Relaxed crystal structures

Mo3SeBr7 (P3m1), relaxed in r2SCAN+U+rVV10:
{"group": "P3m1", "cell": {"a": 7.589, "c": 6.159}, "sites": [["Mo", "3d", 0.1649, 0.8351, 0], ["Se", "1a", 0, 0, 0.2299], ["Br", "1b", "1/3", "2/3", 0.7394], ["Br", "3d", 0.4973, 0.5027, 0.2389], ["Br", "3d", 0.8366, 0.1634, 0.7556]]}

Rb2MoBr6 (P4/mnc), relaxed in r2SCAN+U+rVV10:
{"group": "P4/mnc", "cell": {"a": 7.19, "c": 11.101}, "sites": [["Mo", "2a", 0, 0, 0], ["Rb", "4d", 0, 0.5, 0.25], ["Br", "4e", 0, 0, 0.2343], ["Br", "8h", 0.279, 0.2162, 0]]}

MoBr2Cl (C2/c), relaxed in r2SCAN+U+rVV10:
{"group": "C2/c", "cell": {"a": 10.883, "b": 6.406, "c": 7.014, "beta": 123.51}, "sites": [["Mo", "4d", 0.25, 0.25, 0.5], ["Cl", "4e", 0, 0.4081, 0.25], ["Br", "8f", 0.3357, 0.4079, 0.2473]]}

MoBr2Cl (Fddd), relaxed in r2SCAN+U+rVV10:
{"group": "Fddd", "origin": 2, "cell": {"a": 7.531, "b": 10.723, "c": 22.051}, "sites": [["Mo", "16g", 0.125, 0.125, 0.7061], ["Cl", "16e", 0.8536, 0.125, 0.125], ["Br", "32h", 0.6275, 0.3693, 0.0395]]}

CsMo2Br6Cl (I41/amd), relaxed in r2SCAN+U+rVV10:
{"group": "I4_1/amd", "origin": 2, "cell": {"a": 7.595, "c": 20.659}, "sites": [["Cs", "4b", 0, 0.25, 0.375], ["Mo", "8e", 0, 0.25, -0.0038], ["Cl", "4a", 0, 0.75, 0.125], ["Br", "8e", 0, 0.25, 0.1194], ["Br", "16f", 0.2419, 0, 0]]}

CsMo2I2Br5 (I-42d), relaxed in r2SCAN+U+rVV10:
{"group": "I-42d", "cell": {"a": 7.797, "c": 21.741}, "sites": [["Cs", "4b", 0, 0, 0.5], ["Mo", "8c", 0, 0, 0.1222], ["Br", "4a", 0, 0, 0], ["Br", "8c", 0, 0, 0.2395], ["I", "8d", 0.2635, 0.25, 0.125], ["Br", "8d", 0.7698, 0.25, 0.125]]}

CsMo2I2Br5 (I41/amd), relaxed in r2SCAN+U+rVV10:
{"group": "I4_1/amd", "origin": 2, "cell": {"a": 7.77, "c": 21.764}, "sites": [["Cs", "4b", 0, 0.25, 0.375], ["Mo", "8e", 0, 0.25, -0.0029], ["Br", "4a", 0, 0.75, 0.125], ["I", "8e", 0, 0.25, 0.1235], ["Br", "16f", 0.2329, 0, 0]]}

MoBr2Cl (C2/c), relaxed in r2SCAN:
{"group": "C2/c", "cell": {"a": 10.915, "b": 6.467, "c": 6.967, "beta": 123.72}, "sites": [["Mo", "4d", 0.25, 0.25, 0.5], ["Cl", "4e", 0, 0.3969, 0.25], ["Br", "8f", 0.331, 0.4135, 0.2463]]}

CsMoBr3 (I4/mcm), relaxed in r2SCAN+U+rVV10:
{"group": "I4/mcm", "cell": {"a": 7.922, "c": 10.803}, "sites": [["Cs", "4a", 0, 0, 0.25], ["Mo", "4d", 0, 0.5, 0], ["Br", "4b", 0, 0.5, 0.25], ["Br", "8h", 0.2361, 0.7361, 0]]}

CrMoBr6 (P42/m), relaxed in r2SCAN+U+rVV10:
{"group": "P4_2/m", "cell": {"a": 6.393, "c": 11.605}, "sites": [["Mo", "2a", 0, 0, 0], ["Cr", "2c", 0, 0.5, 0], ["Br", "4j", 0.3136, 0.2605, 0], ["Br", "8k", 0.8398, 0.2642, 0.1492]]}

TiMoBr6 (P42/m), relaxed in r2SCAN+U+rVV10:
{"group": "P4_2/m", "cell": {"a": 6.401, "c": 11.909}, "sites": [["Mo", "2a", 0, 0, 0], ["Ti", "2c", 0, 0.5, 0], ["Br", "4j", 0.3203, 0.2528, 0], ["Br", "8k", 0.8362, 0.2571, 0.1488]]}
